Relaxed point defects in In2SiO5 (P-1)

Each is one defect in a periodic cell, named by the atoms that it adds and removes. Nearby atoms may have rearranged, and its site needn't be the most stable one. Unless it was free, the lattice is the bulk crystal's, which may come from another functional.

O in place of one In atom (In23O61Si12, charge +1, atomic moments summing to 1.8 μB), loosely relaxed in r2SCAN+rVV10:
96
Lattice="1.1067 -8.7053 6.1305 4.1361 7.8318 6.1485 -8.8542 -0.4517 6.1456" pbc="T T T"
O -0.917 -1.236 2.06
O -2.979 0.152 3.063
In -0.848 2.704 3.854
O 1.134 -3.377 4.007
O -0.245 0.695 4.142
Si 1.255 0.108 4.45
O -3.887 -2.579 4.75
O 2.225 1.406 4.706
O -2.692 2.126 4.924
Si -2.357 -3.127 5.033
In -2.122 0.067 5.022
Si 3.011 5.131 5.081
O -1.425 -1.843 5.464
O -6.408 -0.845 5.7
O 1.199 -0.892 5.761
In 2.001 -2.909 5.936
O -0.15 3.332 5.851
O -2.327 -4.166 6.295
In -1.938 -6.303 6.411
In -4.266 2.005 6.434
O 3.062 4.131 6.365
O -3.626 -0.07 6.581
O 1.36 -7.401 6.857
O -0.964 0.993 6.855
Si -0.063 2.327 7.166
In -7.9 -1.013 7.309
In -0.26 -0.885 7.342
O -7.321 -3.039 7.356
O -6.146 1.677 7.502
O 1.484 1.822 7.467
O 0.259 -3.135 7.601
O -4.56 -2.406 7.639
O 0.758 5.915 7.63
Si -3.661 -1.04 7.885
Si 1.733 7.204 7.901
O -2.143 -1.628 8.191
In -1.918 -3.691 8.308
O -1.234 -5.728 8.357
O -3.535 2.49 8.365
In -3.865 4.599 8.401
In 3.81 4.581 8.424
O -5.846 -5.292 8.622
O -0.534 3.038 8.564
O 1.795 -5.514 8.7
O 0.933 -3.313 8.822
In -6.005 -3.106 9.037
In -0.669 5.205 8.996
O 0.628 -0.808 9.15
O -4.243 -0.276 9.189
O 3.437 -0.249 9.16
O -7.031 -1.116 9.279
In -2.948 -6.592 9.399
In -5.301 1.741 9.419
In 2.363 1.745 9.382
O -0.049 -3.633 9.782
O -5.397 3.93 9.842
O 2.255 3.97 9.807
O -3.116 -4.364 9.867
In -2.068 2.377 10.017
In -7.401 -5.931 10.05
O -2.403 4.482 10.061
O -1.484 0.38 10.248
Si -5.292 -8.549 10.541
Si 0.036 -0.186 10.503
O -4.326 -7.244 10.821
O 0.984 1.119 10.841
O -5.079 -3.041 10.916
O 2.628 -2.964 10.927
In 4.312 -0.373 11.102
In -3.338 -0.33 11.135
O -3.921 1.702 11.074
O 3.73 1.665 11.066
Si -3.553 -3.565 11.233
O -2.629 -2.244 11.483
O -4.918 6.001 11.539
O 0.03 -1.244 11.755
In 0.817 -3.219 11.942
In -1.621 4.936 12.006
O -1.303 2.827 12.091
O -6.707 -5.471 12.166
O -3.51 -4.573 12.505
In -5.454 1.559 12.576
O -4.811 -0.506 12.719
O 2.844 -0.519 12.731
O -2.131 0.48 13.044
Si -6.601 -6.539 13.394
O -0.848 -3.428 13.403
In -1.457 -1.425 13.399
Si -1.246 1.816 13.371
O 0.31 1.314 13.659
O -5.793 -2.815 13.758
Si -4.86 -1.516 14.007
O -3.344 -2.096 14.317
O -4.713 2.029 14.521
O -0.571 -1.469 15.363
O -2.65 -0.11 16.392

O in place of one In atom (In23O61Si12, charge -1), loosely relaxed in r2SCAN+rVV10:
96
Lattice="1.1067 -8.7053 6.1305 4.1361 7.8318 6.1485 -8.8542 -0.4517 6.1456" pbc="T T T"
O -0.941 -1.254 2.08
O -2.993 0.135 3.089
O 1.113 -3.4 4.031
O -0.237 0.71 4.146
Si 1.251 0.091 4.446
O -3.906 -2.622 4.748
O 2.25 1.358 4.72
O -2.672 2.133 4.927
In -2.083 0.083 5.027
Si -2.371 -3.149 5.05
Si 2.97 5.156 5.082
O -1.452 -1.849 5.447
O -6.39 -0.859 5.694
O 1.183 -0.916 5.74
O -0.162 3.325 5.873
In 1.975 -2.954 5.997
O -2.326 -4.148 6.344
In -1.932 -6.276 6.428
In -4.238 1.995 6.426
O 3.053 4.137 6.372
O -3.605 -0.085 6.573
O 1.359 -7.444 6.836
O -0.95 0.965 6.861
Si -0.072 2.317 7.17
In -7.923 -1.059 7.283
O -7.332 -3.073 7.367
In -0.234 -0.917 7.374
O -6.104 1.608 7.435
O 1.486 1.864 7.466
O 0.253 -3.065 7.614
O -4.589 -2.392 7.644
O 0.732 5.916 7.647
Si -3.668 -1.044 7.886
Si 1.712 7.195 7.917
O -2.154 -1.627 8.217
O -1.209 -5.753 8.362
In -1.803 -3.685 8.355
O -3.558 2.499 8.361
O 4.119 2.465 8.391
In -3.913 4.609 8.415
In 3.773 4.554 8.44
O -5.876 -5.307 8.645
O -0.57 3.009 8.571
O 1.958 -5.681 8.753
O 0.974 -3.176 8.896
In -6.033 -3.119 9.049
In -0.691 5.186 8.98
O 0.682 -0.494 9.128
O -4.264 -0.26 9.171
O 3.492 -0.234 9.15
O -7.055 -1.129 9.263
In -2.924 -6.589 9.411
In 2.328 1.633 9.378
In -5.383 1.809 9.411
O -3.115 -4.363 9.84
O -0.052 -3.69 9.835
O 2.238 3.931 9.833
O -5.363 3.935 9.873
In 0.33 -5.946 9.964
In -2.125 2.379 10.023
In -7.441 -5.964 10.077
O -2.408 4.484 10.062
O -1.531 0.396 10.274
Si -5.288 -8.561 10.535
Si 0.012 -0.095 10.527
O -4.309 -7.264 10.806
O -5.098 -3.07 10.91
O 0.919 1.225 10.925
O 2.619 -2.923 10.973
In 4.281 -0.423 11.093
In -3.393 -0.332 11.12
O 3.698 1.625 11.074
O -3.952 1.699 11.063
Si -3.566 -3.579 11.213
O -2.656 -2.243 11.448
O -4.884 5.989 11.547
O 0.013 -1.21 11.725
In 0.831 -3.202 11.897
In -1.63 4.927 12.012
O -1.342 2.821 12.117
O -6.724 -5.522 12.178
O -3.5 -4.584 12.484
In -5.456 1.576 12.581
O -4.831 -0.506 12.711
O 2.83 -0.502 12.771
O -2.141 0.475 13.061
Si -6.575 -6.604 13.398
O -0.854 -3.43 13.376
In -1.467 -1.436 13.374
Si -1.261 1.81 13.395
O -5.796 -2.825 13.744
O 0.298 1.322 13.688
Si -4.881 -1.542 13.994
O -3.338 -2.093 14.282
O -0.583 -1.483 15.35
O -2.645 -0.124 16.403

O in place of one In atom (In23O61Si12, charge -3), loosely relaxed in r2SCAN+rVV10:
96
Lattice="1.1067 -8.7053 6.1305 4.1361 7.8318 6.1485 -8.8542 -0.4517 6.1456" pbc="T T T"
O -0.954 -1.257 1.992
O -2.98 0.121 3.084
O 1.063 -3.354 3.896
O -0.194 0.773 3.945
Si 1.296 0.195 4.332
O 2.207 1.542 4.63
O -3.933 -2.664 4.772
O -2.619 2.026 4.948
Si -2.382 -3.212 4.977
O -1.394 -1.961 5.068
In -1.924 -0.021 5.07
Si 2.95 5.133 5.055
O 1.343 -0.771 5.578
O -6.45 -0.849 5.679
In 1.635 -2.774 5.889
O -0.163 3.209 5.993
O -2.354 -4.158 6.305
O 3.041 4.127 6.332
In -1.952 -6.241 6.431
In -4.129 1.932 6.447
O -3.592 -0.166 6.536
O -0.574 0.568 6.712
O 1.401 -7.33 6.863
O -7.386 -3.042 7.338
In -7.94 -1.002 7.274
Si -0.108 2.21 7.299
O 0.307 -3.279 7.353
O -1.599 1.388 7.511
O -6.105 1.744 7.455
O 1.503 1.808 7.518
O -4.696 -2.35 7.603
O 0.709 5.919 7.617
Si -3.655 -1.092 7.886
Si 1.689 7.208 7.897
O -1.195 -5.771 8.344
In -1.498 -3.579 8.336
O -2.279 -1.709 8.392
O -3.545 2.52 8.399
In -3.888 4.587 8.403
In 3.729 4.557 8.42
O -5.854 -5.269 8.626
O 1.886 -5.313 8.631
O -0.363 3.076 8.732
In -6.036 -3.066 9.037
In 1.547 -2.971 8.981
In -0.671 5.199 9.035
O -6.964 -0.997 9.14
O -4.28 -0.221 9.133
O 3.457 -0.282 9.173
In -2.867 -6.538 9.435
O 0.704 -1.09 9.363
In 2.354 1.658 9.39
In -5.281 1.785 9.387
O -3.077 -4.351 9.815
O 2.175 3.816 9.757
O -5.411 3.964 9.819
In -7.396 -5.897 10.042
In 0.296 -5.925 10
In -1.998 2.316 9.984
O -0.114 -3.849 10.111
O -2.425 4.442 10.087
O -1.431 0.323 10.369
Si -5.273 -8.534 10.543
Si 0.071 -0.324 10.588
O -4.277 -7.265 10.821
O -5.142 -3.127 10.919
O 2.511 -3.098 10.898
O 1.014 1.013 10.876
In -3.342 -0.375 11.048
In 4.334 -0.32 11.125
O -3.909 1.665 11.073
O 3.736 1.682 11.066
Si -3.59 -3.623 11.189
O -2.72 -2.271 11.548
O -5.003 6.019 11.502
O 0.01 -1.285 11.925
In 0.647 -3.367 12.008
In -1.668 4.899 12.017
O -6.647 -5.429 12.06
O -1.311 2.787 12.104
O -3.463 -4.633 12.468
In -5.489 1.533 12.557
O -4.797 -0.516 12.711
O 2.843 -0.49 12.742
O -2.165 0.483 13.125
Si -6.554 -6.435 13.338
In -1.51 -1.431 13.426
Si -1.244 1.8 13.4
O -0.923 -3.466 13.505
O -5.825 -2.815 13.728
O 0.3 1.288 13.701
Si -4.871 -1.522 13.99
O -3.371 -2.114 14.336
O -4.713 2.002 14.494
O -0.59 -1.484 15.371
O -2.628 -0.085 16.382

O in place of one In atom (In23O61Si12, charge -5), loosely relaxed in r2SCAN+rVV10:
96
Lattice="1.1067 -8.7053 6.1305 4.1361 7.8318 6.1485 -8.8542 -0.4517 6.1456" pbc="T T T"
O -0.999 -1.227 2.118
O -3.063 0.127 3.118
O 1.09 -3.41 3.917
O -0.185 0.756 4.103
Si 1.233 0.112 4.377
O 1.274 4.306 4.843
Si -2.395 -3.101 4.997
In -1.969 0.294 4.969
O -2.829 2.168 5.069
Si 2.721 5.213 5.059
O -1.519 -1.765 5.326
O -6.441 -0.853 5.642
O 1.225 -0.9 5.672
In 1.881 -2.973 5.864
O -2.336 -4.118 6.259
In -2.012 -6.264 6.414
In -4.307 1.891 6.442
O 3.142 4.195 6.394
O -3.572 -0.161 6.537
O 1.348 -7.348 6.834
O -0.425 3.477 6.805
O -0.958 0.837 6.996
In -0.281 -1.12 7.24
In -7.995 -1.013 7.238
O 0.349 -3.129 7.313
O -7.307 -3.038 7.318
O -6.124 1.443 7.389
O -4.614 -2.438 7.543
O 1.488 1.694 7.507
Si -0.102 2.117 7.511
O 0.673 5.948 7.571
Si -3.63 -1.143 7.823
Si 1.646 7.22 7.94
O -2.15 -1.77 8.151
O -1.294 -5.796 8.258
O 4.109 2.497 8.333
O 2.265 -5.237 8.425
In -1.49 -3.772 8.448
O -3.656 2.488 8.389
In 3.808 4.61 8.373
O -5.907 -5.293 8.621
In -0.63 4.863 8.815
In -6.013 -3.099 8.988
O 3.469 -0.075 9.014
In 1.74 -3.303 9.099
O 0.567 -0.903 9.14
O -4.229 -0.382 9.115
O -0.392 2.56 9.082
O -7.062 -1.133 9.198
In -2.854 -6.529 9.434
In 2.338 1.762 9.416
In -5.606 2.068 9.381
O -3.168 -4.33 9.806
O 2.237 3.973 9.764
O -5.355 4.123 9.83
In -7.458 -6.011 9.977
O -0.147 -3.536 9.999
O -2.381 4.398 9.996
In -2.223 2.272 10.106
O -1.536 0.264 10.344
Si -5.333 -8.573 10.465
Si 0.002 -0.307 10.526
O 2.871 -2.163 10.599
O -4.386 -7.263 10.725
O -6.554 0.883 10.791
O 0.188 5.152 10.775
O -5.143 -3.055 10.894
O 1.013 0.96 10.859
In 4.139 -0.492 11.031
In -3.485 -0.4 11.043
O -4.035 1.672 11.016
O 3.701 1.63 11.06
Si -3.606 -3.61 11.2
O -2.725 -2.269 11.498
O -4.947 5.977 11.687
O 0.017 -1.31 11.813
O -6.572 -5.551 11.927
In 0.655 -3.479 11.873
In -1.648 4.95 11.921
O -1.379 2.8 12.116
O -3.62 -4.602 12.488
In -5.537 1.621 12.54
O -4.896 -0.502 12.621
O 2.824 -0.458 12.827
O -2.227 0.485 13.086
Si -6.504 -6.55 13.224
O -1.013 -3.43 13.445
In -1.466 -1.408 13.381
Si -1.293 1.79 13.394
O -5.886 -2.757 13.737
O 0.229 1.259 13.688
Si -4.91 -1.463 13.941
O -3.416 -2.065 14.243
In -2.783 -4.069 14.5
O -0.647 -1.539 15.323
O -2.722 -0.184 16.35

O in place of one In atom (In23O61Si12, charge +2, atomic moments summing to 0.8 μB), loosely relaxed in r2SCAN+rVV10:
96
Lattice="1.1067 -8.7053 6.1305 4.1361 7.8318 6.1485 -8.8542 -0.4517 6.1456" pbc="T T T"
O -0.916 -1.236 2.05
O -2.983 0.148 3.049
In -0.86 2.688 3.848
O 1.132 -3.383 3.997
O -0.246 0.684 4.146
Si 1.253 0.105 4.468
O 2.222 1.407 4.716
O -3.888 -2.57 4.754
O -2.702 2.123 4.919
Si -2.358 -3.117 5.04
In -2.133 0.063 5.016
Si 3.059 5.123 5.11
O -1.42 -1.838 5.472
O -6.42 -0.844 5.704
O 1.206 -0.892 5.784
O -0.148 3.336 5.838
In 1.956 -2.912 5.92
O -2.32 -4.169 6.291
In -1.939 -6.307 6.412
In -4.272 2.002 6.433
O 3.076 4.129 6.381
O -3.629 -0.069 6.583
O 1.354 -7.399 6.86
O -0.974 1.003 6.852
Si -0.068 2.333 7.158
In -7.88 -1.003 7.341
O -7.317 -3.032 7.366
In -0.273 -0.871 7.351
O -6.156 1.675 7.503
O 1.479 1.826 7.46
O 0.262 -3.134 7.598
O -4.554 -2.411 7.639
O 0.757 5.912 7.6
Si -3.657 -1.044 7.883
Si 1.734 7.2 7.891
O -2.139 -1.628 8.196
In -1.93 -3.693 8.308
O -1.241 -5.729 8.355
O -3.549 2.49 8.373
O 4.126 2.462 8.383
In -3.835 4.596 8.391
In 3.826 4.585 8.434
O -5.845 -5.291 8.616
O -0.531 3.05 8.558
O 1.786 -5.509 8.703
O 0.938 -3.338 8.809
In -5.992 -3.109 9.04
In -0.661 5.213 9
O 0.657 -0.797 9.144
O -4.241 -0.286 9.192
O 3.388 -0.308 9.152
O -7.022 -1.122 9.303
In -2.96 -6.594 9.398
In -5.3 1.698 9.412
In 2.319 1.803 9.384
O -0.039 -3.63 9.774
O -5.433 3.936 9.839
O 2.253 3.989 9.806
O -3.125 -4.356 9.874
In -7.391 -5.933 10.034
In -2.062 2.383 10.016
O -2.409 4.486 10.059
O -1.472 0.381 10.233
Si -5.295 -8.551 10.542
Si 0.047 -0.184 10.498
O -4.339 -7.24 10.824
O 0.983 1.123 10.844
O -5.095 -3.048 10.945
O 2.659 -2.978 10.926
O 3.723 1.652 11.035
In 4.337 -0.358 11.132
In -3.315 -0.322 11.125
O -3.927 1.707 11.071
Si -3.558 -3.563 11.244
O -2.636 -2.241 11.503
O -4.91 6.007 11.549
O 0.039 -1.252 11.741
In 0.775 -3.237 11.942
In -1.625 4.941 12.009
O -1.302 2.831 12.083
O -6.718 -5.465 12.168
O -3.518 -4.569 12.52
In -5.456 1.557 12.578
O -4.79 -0.501 12.716
O 2.841 -0.53 12.711
O -2.128 0.482 13.031
Si -6.608 -6.535 13.395
O -0.851 -3.424 13.409
In -1.434 -1.411 13.401
Si -1.244 1.821 13.363
O 0.309 1.311 13.653
O -5.768 -2.804 13.755
Si -4.815 -1.506 13.986
O -3.327 -2.093 14.33
O -0.57 -1.47 15.366
O -2.658 -0.116 16.381

O in place of one In atom (In23O61Si12, charge -2, atomic moments summing to 0.9 μB), loosely relaxed in r2SCAN+rVV10:
96
Lattice="1.1067 -8.7053 6.1305 4.1361 7.8318 6.1485 -8.8542 -0.4517 6.1456" pbc="T T T"
O -0.977 -1.256 1.997
O -3.044 0.127 3.017
O 1.057 -3.355 3.91
O -0.223 0.759 3.965
Si 1.286 0.201 4.341
O 2.207 1.54 4.651
O -3.941 -2.637 4.773
In -2.093 -0.1 4.931
Si -2.4 -3.236 4.962
O -1.407 -1.985 5.039
O -2.625 1.991 4.961
Si 2.955 5.116 5.05
O 1.358 -0.794 5.572
O -6.446 -0.821 5.688
In 1.642 -2.794 5.896
O -0.175 3.234 6.056
O -2.362 -4.169 6.293
O 3.035 4.114 6.335
In -1.964 -6.257 6.432
O -0.526 0.441 6.426
In -4.203 1.949 6.425
O -3.561 -0.119 6.577
O 1.389 -7.339 6.865
In -7.95 -1.006 7.28
O 0.305 -3.252 7.365
O -7.393 -3.041 7.35
Si 0.046 2.414 7.414
O -1.008 1.057 7.543
O -6.115 1.735 7.466
O 1.541 1.812 7.547
O -4.706 -2.328 7.603
O 0.696 5.89 7.602
Si -3.656 -1.089 7.897
Si 1.667 7.192 7.853
O -1.202 -5.77 8.343
In -1.503 -3.58 8.327
O -2.277 -1.711 8.38
O -3.47 2.471 8.364
In -3.881 4.568 8.392
In 3.73 4.558 8.43
O -5.841 -5.256 8.644
O 1.863 -5.327 8.63
O -0.448 3.133 8.776
In 1.555 -2.96 8.993
In -6.041 -3.052 9.051
O -6.979 -0.983 9.146
In -0.719 5.286 9.054
O 3.458 -0.289 9.174
O -4.286 -0.232 9.151
In -2.895 -6.489 9.426
O 0.693 -1.093 9.382
In 2.42 1.642 9.423
In -5.268 1.761 9.384
O 2.144 3.794 9.735
O -3.082 -4.349 9.828
O -5.391 3.934 9.817
In 0.289 -5.936 9.983
In -7.38 -5.895 10.052
O -0.117 -3.869 10.113
In -2.052 2.362 10.094
O -2.458 4.469 10.109
O -1.445 0.352 10.326
Si -5.292 -8.519 10.544
Si 0.055 -0.294 10.586
O -4.293 -7.247 10.805
O -5.137 -3.096 10.923
O 2.518 -3.112 10.894
O 0.999 1.044 10.858
In -3.343 -0.388 11.047
In 4.342 -0.333 11.131
O -3.903 1.664 11.072
O 3.756 1.682 11.095
Si -3.597 -3.612 11.193
O -2.702 -2.273 11.545
O -4.995 6 11.5
O -0.024 -1.244 11.93
In 0.621 -3.322 11.991
In -1.681 4.933 12.033
O -6.639 -5.44 12.064
O -1.31 2.818 12.128
O -3.486 -4.624 12.474
In -5.443 1.537 12.564
O -4.796 -0.516 12.715
O 2.822 -0.513 12.701
O -2.18 0.51 13.112
Si -6.569 -6.444 13.345
In -1.544 -1.412 13.431
Si -1.248 1.813 13.415
O -0.935 -3.45 13.506
O -5.834 -2.821 13.733
O 0.291 1.288 13.694
Si -4.876 -1.533 13.987
O -3.379 -2.125 14.337
O -4.693 2.008 14.504
O -0.609 -1.463 15.37
O -2.644 -0.088 16.372

O in place of one In atom (In23O61Si12, charge -4, atomic moments summing to 0.9 μB), loosely relaxed in r2SCAN+rVV10:
96
Lattice="1.1067 -8.7053 6.1305 4.1361 7.8318 6.1485 -8.8542 -0.4517 6.1456" pbc="T T T"
O -1.028 -1.258 2.07
O -3.067 0.113 3.082
O 1.078 -3.403 3.921
O -0.189 0.701 4.04
Si 1.24 0.13 4.403
O -3.963 -2.658 4.746
O 2.272 1.387 4.687
Si -2.394 -3.092 5.037
In -1.957 0.307 4.967
O 1.265 4.795 5.024
Si 2.92 5.19 5.035
O -2.858 2.15 5.052
O -1.527 -1.749 5.351
O 1.222 -0.87 5.701
O -6.453 -0.839 5.69
In 1.85 -2.949 5.853
O -0.319 3.205 6.178
O -2.335 -4.129 6.283
O 3.204 4.125 6.337
In -2.021 -6.289 6.407
In -4.344 1.892 6.419
O -3.602 -0.146 6.552
O 1.339 -7.335 6.852
O -0.963 0.83 7.036
O 0.297 -3.097 7.293
In -0.304 -1.097 7.27
In -7.989 -0.972 7.331
Si -0.097 2.185 7.338
O -7.338 -3.016 7.371
O -6.159 1.54 7.455
O 1.488 1.739 7.522
O -4.639 -2.414 7.591
O 0.61 5.91 7.594
Si -3.647 -1.122 7.838
Si 1.612 7.18 7.903
O -1.299 -5.823 8.242
O -2.18 -1.758 8.19
In -1.52 -3.79 8.423
O -3.563 2.445 8.351
O 4.12 2.496 8.355
In -3.94 4.56 8.396
In 3.781 4.593 8.37
O 2.074 -5.179 8.481
O -5.917 -5.309 8.611
O -0.491 2.868 8.8
In -6.016 -3.112 9.021
O 3.479 -0.074 9.015
In -0.692 5.118 8.998
In 1.656 -3.221 9.051
O -4.232 -0.326 9.138
O -6.997 -1.101 9.237
O 0.624 -0.97 9.179
In -2.859 -6.546 9.418
In -5.351 1.78 9.392
In 2.343 1.779 9.413
O -3.175 -4.347 9.81
O 2.217 3.988 9.793
O -5.319 3.903 9.872
In -7.448 -5.995 10.009
O -0.185 -3.532 9.984
In -2.131 2.308 10.059
O -2.44 4.43 10.073
O 3.178 -2.249 10.235
O -1.491 0.286 10.269
Si -5.347 -8.574 10.511
Si 0.019 -0.319 10.528
O -4.409 -7.259 10.725
O 0.973 1.001 10.829
O -5.132 -3.052 10.907
In 4.197 -0.468 11.043
O -3.926 1.625 11.048
In -3.384 -0.419 11.063
O 3.693 1.623 11.066
Si -3.609 -3.629 11.204
O -2.69 -2.307 11.524
O -4.913 5.981 11.718
O -0.015 -1.307 11.829
In 0.407 -3.542 11.923
O -6.601 -5.531 11.968
In -1.696 4.935 11.998
O -1.361 2.787 12.111
O -3.613 -4.616 12.497
O -4.839 -0.529 12.627
In -5.479 1.561 12.562
O 2.779 -0.544 12.735
O -2.213 0.458 13.071
Si -6.568 -6.488 13.307
In -1.505 -1.438 13.417
Si -1.291 1.773 13.389
O -1.014 -3.495 13.512
O -5.902 -2.752 13.685
O 0.225 1.231 13.683
Si -4.911 -1.491 13.95
O -3.421 -2.118 14.278
O -0.656 -1.558 15.362
O -2.726 -0.19 16.346

Si in place of one O atom (In24O59Si13, charge +2), loosely relaxed in r2SCAN+rVV10:
96
Lattice="1.1067 -8.7053 6.1305 4.1361 7.8318 6.1485 -8.8542 -0.4517 6.1456" pbc="T T T"
O -0.945 -1.244 2.023
O -2.984 0.165 3.047
In -0.845 2.627 3.848
O -0.242 0.66 4.1
Si 1.278 0.124 4.411
O 2.222 1.445 4.668
O -3.884 -2.616 4.807
O -2.676 2.126 4.942
Si -2.343 -3.159 5.041
In -2.154 0.055 5.03
Si 3.027 5.139 5.052
O -1.411 -1.848 5.338
O 1.263 -0.851 5.717
In 1.859 -2.91 5.844
O -6.424 -0.795 5.793
O 0.018 3.035 5.847
O -2.281 -4.174 6.326
O 2.988 4.129 6.331
In -1.903 -6.285 6.442
In -4.284 2.02 6.447
O -3.726 -0.037 6.53
O -0.98 0.86 6.917
O 1.318 -7.321 6.985
In -0.266 -1.033 7.232
Si -0.028 2.142 7.222
O -7.366 -3.036 7.338
In -7.926 -0.979 7.334
O 0.375 -3.043 7.407
O 1.506 1.63 7.545
O -4.631 -2.357 7.624
O -6.191 1.776 7.577
O 0.727 5.901 7.656
Si -3.699 -1.016 7.837
Si 1.711 7.206 7.887
O -2.191 -1.578 8.015
In -1.648 -3.637 8.307
O -3.514 2.513 8.349
O -1.178 -5.755 8.395
In -3.858 4.614 8.407
In 3.793 4.575 8.389
O -0.52 3.016 8.521
O -5.844 -5.325 8.568
O 1.728 -5.218 8.681
In -6.015 -3.113 8.997
In 1.775 -3.014 8.99
In -0.649 5.192 9.089
O -7.002 -1.1 9.248
O 0.653 -1.013 9.181
O -4.208 -0.267 9.195
O 3.457 -0.287 9.151
In -2.947 -6.584 9.401
In -5.244 1.751 9.427
In 2.437 1.757 9.407
O -3.252 -4.463 9.767
O 2.231 3.931 9.795
O -5.401 3.961 9.797
In -7.366 -5.948 10.016
In -2.079 2.417 10
O -7.736 -3.857 10.063
O -1.476 0.424 10.06
O -2.408 4.498 10.102
Si 0.016 -0.127 10.386
Si -5.275 -8.504 10.648
Si -0.961 -2.725 10.669
O 1.021 1.044 10.823
O -4.356 -7.163 10.859
O -5.118 -3.016 10.914
O 2.586 -3.007 10.88
Si -3.674 -3.718 11.137
In 4.322 -0.366 11.116
In -3.287 -0.307 11.123
O -3.899 1.717 11.092
O 3.757 1.662 11.082
O -2.553 -2.433 11.294
O -0.337 -1.302 11.516
O -4.927 6.008 11.529
In -1.654 4.944 12.034
O -6.67 -5.462 12.118
In 0.869 -3.623 12.122
O -1.257 2.814 12.054
O -3.526 -4.578 12.487
In -5.489 1.548 12.557
O -4.758 -0.523 12.662
O 2.789 -0.534 12.701
O -2.095 0.453 12.953
Si -1.212 1.806 13.325
Si -6.63 -6.442 13.417
O -0.904 -3.34 13.574
O 0.312 1.201 13.63
O -5.745 -2.813 13.703
In -1.391 -1.316 13.665
Si -4.813 -1.489 13.975
O -3.307 -2.072 14.261
O -4.699 2.017 14.478
O -0.477 -1.443 15.516
O -2.638 -0.129 16.395

Si in place of one O atom (In24O59Si13, charge +4), loosely relaxed in r2SCAN+rVV10:
96
Lattice="1.1067 -8.7053 6.1305 4.1361 7.8318 6.1485 -8.8542 -0.4517 6.1456" pbc="T T T"
O -0.983 -1.214 2.089
O -2.96 0.28 3.152
In -0.692 2.798 3.848
O 1.06 -3.387 3.886
O -0.269 0.785 4.126
Si 1.241 0.161 4.425
O 2.182 1.483 4.69
O -3.905 -2.58 4.788
Si -2.371 -3.148 5.014
In -2.056 0.059 5.064
Si 2.984 5.149 5.1
O -2.721 2.45 5.211
O -1.423 -1.871 5.401
O -6.418 -0.818 5.689
O 1.187 -0.83 5.722
In 1.74 -2.902 5.802
O -0.016 3.245 5.93
O -2.316 -4.206 6.264
In -1.918 -6.305 6.404
O 2.937 4.153 6.373
In -4.458 1.804 6.498
O -3.593 -0.107 6.554
O 1.298 -7.306 6.945
O -0.965 0.922 6.881
Si -0.01 2.22 7.216
O -7.397 -3.001 7.293
In -7.96 -0.967 7.293
In -0.243 -0.946 7.373
O 0.304 -3.023 7.45
O 1.492 1.641 7.528
O -4.593 -2.386 7.64
O -6.237 1.747 7.562
O 0.634 6.022 7.69
Si -3.648 -1.068 7.89
Si 1.689 7.278 7.966
In -1.635 -3.661 8.168
O -2.14 -1.646 8.201
O -3.597 2.524 8.31
O -1.167 -5.716 8.445
In 3.741 4.596 8.401
O -5.796 -5.26 8.599
O 1.783 -5.152 8.591
O -0.519 2.985 8.576
In -3.94 4.595 8.579
In 1.824 -2.968 8.939
In -6.095 -3.066 8.953
In -0.612 5.101 9.044
O 3.408 -0.36 9.146
O -7.057 -1.048 9.244
O -4.216 -0.231 9.165
O 0.601 -1.173 9.319
In -2.943 -6.506 9.379
In -5.289 1.74 9.445
In 2.406 1.743 9.406
O -5.496 3.945 9.84
O 2.168 3.948 9.757
O -2.85 -4.233 9.93
In -7.369 -5.943 9.955
In -2.041 2.347 10.006
O -2.382 4.466 10.027
O -1.42 0.337 10.216
Si -5.293 -8.604 10.477
Si 0.048 -0.294 10.585
O -4.262 -7.318 10.748
O -5.193 -3.105 10.838
O 1.056 0.964 10.818
O 2.563 -2.959 10.866
Si -3.67 -3.406 11.116
In 4.319 -0.346 11.09
In -3.31 -0.217 11.13
O 3.764 1.673 11.057
O -3.918 1.782 11.075
O -2.737 -2.149 11.508
O -4.954 6.017 11.517
Si -1.538 -4.601 11.718
O -0.025 -1.313 11.875
In 0.862 -3.272 11.991
O -1.286 2.837 12.049
In -1.645 4.95 12.014
O -6.646 -5.442 12.052
O -3.235 -4.528 12.297
In -5.491 1.572 12.576
O -4.792 -0.476 12.692
O 2.825 -0.495 12.766
O -2.11 0.506 13.023
O -1.024 -3.776 13.167
Si -6.656 -6.425 13.342
Si -1.216 1.843 13.34
In -1.507 -1.424 13.402
O -5.746 -2.831 13.599
O 0.343 1.338 13.64
Si -4.829 -1.497 13.949
O -3.331 -2.14 14.267
O -4.725 2.033 14.486
O -0.615 -1.605 15.304
O -2.631 -0.127 16.336
